Relaxed surfaces of TiPtGa (P63/mmc)

Miller indices refer to the conventional cell with roughly a = 4.4 Å, c = 5.5 Å. A slab's termination, or an adsorbate's site, needn't be the most stable one. Unless it was free, the lattice is the bulk crystal's, which may come from another functional.

A (0001) slab with O added as an adsorbate (Ga16OPt16Ti16), relaxed in RPBE with the first 34 atoms held:
49
Lattice="4.4486 7.7051 0 -4.4486 7.7051 0 0 0 25.8115" pbc="T T F"
Ti 0 0.032 6.53
Ti 0 7.737 6.53
Ga 0 5.099 7.379
Pt -2.224 6.484 7.431
Pt 2.224 6.484 7.431
Ga 0 12.804 7.379
Ga -2.224 9.068 7.54
Ga 2.224 9.068 7.54
Pt 0 2.557 7.617
Pt 0 10.262 7.617
Ti -2.224 3.93 8.64
Ti 2.224 3.93 8.64
Ti 0 7.702 8.988
Ti 0 15.407 8.988
Pt 0 5.145 10.245
Pt 0 12.85 10.245
Ga 0 2.595 10.275
Ga -2.224 6.395 10.278
Ga 2.224 6.395 10.278
Pt -2.224 8.98 10.296
Pt 2.224 8.98 10.296
Ga 0 10.3 10.275
Ti 0 0.006 11.633
Ti 0 7.711 11.633
Ti -2.224 11.551 11.678
Ti 2.224 11.551 11.678
Pt 0 2.578 13.015
Ga 0 5.162 13.033
Ga -2.224 8.963 13.037
Ga 2.224 8.963 13.037
Pt 0 10.283 13.015
Ga 0 12.867 13.033
Pt -2.224 6.413 13.067
Pt 2.224 6.413 13.067
Ti -2.224 3.852 14.339
Ti 2.224 3.856 14.331
Ti 0.022 7.638 14.693
Ti -0.022 15.343 14.693
Pt -2.224 8.992 15.658
Pt 2.224 8.996 15.695
Ga 0.011 2.499 15.786
Pt -0.01 5.08 15.849
Ga -0.011 10.204 15.786
Pt 0.01 12.785 15.849
Ga -2.224 6.456 15.921
Ga 2.224 6.435 15.952
Ti 2.224 11.518 16.814
Ti -2.224 11.504 17.144
O -2.225 11.421 18.775

A (0001) slab with O added as an adsorbate (Ga16OPt16Ti16), relaxed in RPBE with the first 34 atoms held:
49
Lattice="4.4486 7.7051 0 -4.4486 7.7051 0 0 0 25.8115" pbc="T T F"
Ti 0 0.032 6.53
Ti 0 7.737 6.53
Ga 0 5.099 7.379
Pt -2.224 6.484 7.431
Pt 2.224 6.484 7.431
Ga 0 12.804 7.379
Ga -2.224 9.068 7.54
Ga 2.224 9.068 7.54
Pt 0 2.557 7.617
Pt 0 10.262 7.617
Ti -2.224 3.93 8.64
Ti 2.224 3.93 8.64
Ti 0 7.702 8.988
Ti 0 15.407 8.988
Pt 0 5.145 10.245
Pt 0 12.85 10.245
Ga 0 2.595 10.275
Ga -2.224 6.395 10.278
Ga 2.224 6.395 10.278
Pt -2.224 8.98 10.296
Pt 2.224 8.98 10.296
Ga 0 10.3 10.275
Ti 0 0.006 11.633
Ti 0 7.711 11.633
Ti -2.224 11.551 11.678
Ti 2.224 11.551 11.678
Pt 0 2.578 13.015
Ga 0 5.162 13.033
Ga -2.224 8.963 13.037
Ga 2.224 8.963 13.037
Pt 0 10.283 13.015
Ga 0 12.867 13.033
Pt -2.224 6.413 13.067
Pt 2.224 6.413 13.067
Ti -2.165 11.577 14.426
Ti 2.165 11.577 14.426
Ti 0 15.281 14.584
Ti 0 7.806 14.724
Ga 0 2.43 15.524
Pt 0 5.219 15.608
Pt -2.189 9.056 15.761
Pt 2.189 9.056 15.761
Pt 0 12.851 15.896
Ga -2.256 6.474 15.97
Ga 2.256 6.474 15.97
Ga 0 10.338 16.111
Ti -1.522 3.762 17.172
Ti 1.522 3.762 17.172
O 0 3.678 18.261
